Relaxed structures from a DFT study of the aqueous cleavage of the Si-N bond of SiF3-NH2 (a cluster model of silicon nitride) by OH⁻; 3 further explicit waters

They can include metastable forms and fragments. Learned potentials proposed many of the starting structures.

The reactants' complex (3 F, 9 H, 1 N, 4 O and 1 Si atoms, charge -1, singlet), relaxed in B3LYP-D4 in a continuum of water:
18
pbc="F F F"
F 2.912 -1.491 -1.922
Si 1.765 -0.736 -1.105
F 2.568 0.124 -0.017
F 1.16 0.379 -2.075
N 0.62 -1.792 -0.562
O -1.604 -0.692 0.668
O -1.897 1.196 -1.06
O 0.042 2.576 0.433
O -0.027 0.503 2.319
H 0.868 -2.752 -0.332
H -0.262 -1.466 -0.095
H -2.386 -1.158 0.996
H -1.516 0.858 -1.883
H -1.839 0.414 -0.399
H 0.118 1.904 1.148
H -0.627 2.177 -0.169
H -0.676 -0.017 1.718
H 0.781 -0.029 2.336

The products' complex (3 F, 9 H, 1 N, 4 O and 1 Si atoms, charge -1, singlet), relaxed in B3LYP-D4 in a continuum of water:
18
pbc="F F F"
F -1.424 2.016 -1.968
Si -0.344 1.099 -1.122
F -0.416 2.263 0.143
F -0.264 0.028 -2.441
N -1.422 0.257 2.494
O 1.304 1.387 -1.311
O 0.432 -2.461 -0.214
O -0.923 -0.113 -0.15
O 2.734 -1.056 -1.076
H -1.717 -0.61 2.951
H -2.155 0.947 2.673
H -0.59 0.582 2.993
H 2.312 -0.179 -1.201
H 0.06 -3.016 -0.916
H 1.988 -1.627 -0.787
H -0.125 -1.639 -0.216
H -1.101 0.093 0.824
H 1.651 2.03 -0.676

An intermediate (3 F, 9 H, 1 N, 4 O and 1 Si atoms, charge -1, singlet), relaxed in B3LYP-D4 in a continuum of water:
18
pbc="F F F"
F -1.095 1.038 -1.25
Si 0.357 0.202 -1.655
F 1.785 -0.638 -2.103
F 0.21 0.756 -3.2
N 1.228 1.095 -0.45
O -0.434 -1.248 -1.332
O -2.45 0.869 1.169
O -1.122 -1.611 1.374
O 1.276 -0.34 1.998
H 1.258 0.178 1.146
H 2.235 1.182 -0.567
H 0.117 -2.023 -1.517
H -2.085 -0.019 1.382
H -2.03 1.059 0.308
H -0.976 -1.57 0.403
H -0.285 -1.232 1.73
H 1.182 0.326 2.695
H 0.83 1.976 -0.131

An intermediate (3 F, 9 H, 1 N, 4 O and 1 Si atoms, charge -1, singlet), relaxed in B3LYP-D4 in a continuum of water:
18
pbc="F F F"
F -0.408 -2.38 -0.867
Si 0.603 -1.266 -0.192
F 2.194 -1.429 -0.594
F 0.837 -2.285 1.14
N 0.454 -0.346 -1.971
O 0.047 0.018 0.57
O -2.341 0.932 -0.194
O -0.238 0.129 3.183
O 1.03 2.427 0.019
H -0.511 -0.056 -2.155
H 1.022 0.506 -1.993
H 0.749 -0.925 -2.763
H -2.994 0.314 0.165
H -1.458 0.57 0.105
H 0.161 -0.669 3.557
H -0.109 0.039 2.188
H 0.653 1.522 0.221
H 0.308 2.9 -0.418

An intermediate (3 F, 9 H, 1 N, 4 O and 1 Si atoms, charge -1, singlet), relaxed in B3LYP-D4 in a continuum of water:
18
pbc="F F F"
F 2.692 0.63 -1.144
Si 1.187 0.438 -1.767
F 1.617 1.309 -3.145
F 1.025 -0.934 -2.651
N -0.111 1.464 -1.401
O -1.508 -1.602 0.027
O -1.649 -0.418 2.254
O 0.689 0.501 2.018
O 0.839 -0.614 -0.286
H -0.346 2.267 -1.977
H -0.724 1.348 -0.601
H -1.532 -2.555 0.201
H -1.635 -1.131 0.961
H -2.314 0.284 2.248
H 1.235 0.097 2.71
H -0.294 0.154 2.18
H -0.073 -1.083 -0.256
H 0.901 -0.154 0.63

An intermediate (3 F, 9 H, 1 N, 4 O and 1 Si atoms, charge -1, singlet), relaxed in B3LYP-D4 in a continuum of water:
18
pbc="F F F"
F -0.592 -0.402 2.839
Si 0.64 -0.695 1.789
F 2.048 0.104 2.074
F 1.162 -1.97 2.757
N 0.06 0.926 0.88
O 0.446 -1.627 0.475
O -0.411 -0.744 -1.735
O -2.498 0.259 -0.551
O 1.362 1.156 -1.833
H -0.909 0.844 0.529
H 2.243 0.754 -1.838
H 0.088 1.741 1.5
H -0.484 -1.437 -2.407
H 0.644 1.149 0.058
H 0.096 -1.268 -0.44
H -2.848 0.985 -1.087
H 0.713 0.379 -1.902
H -1.759 -0.155 -1.11
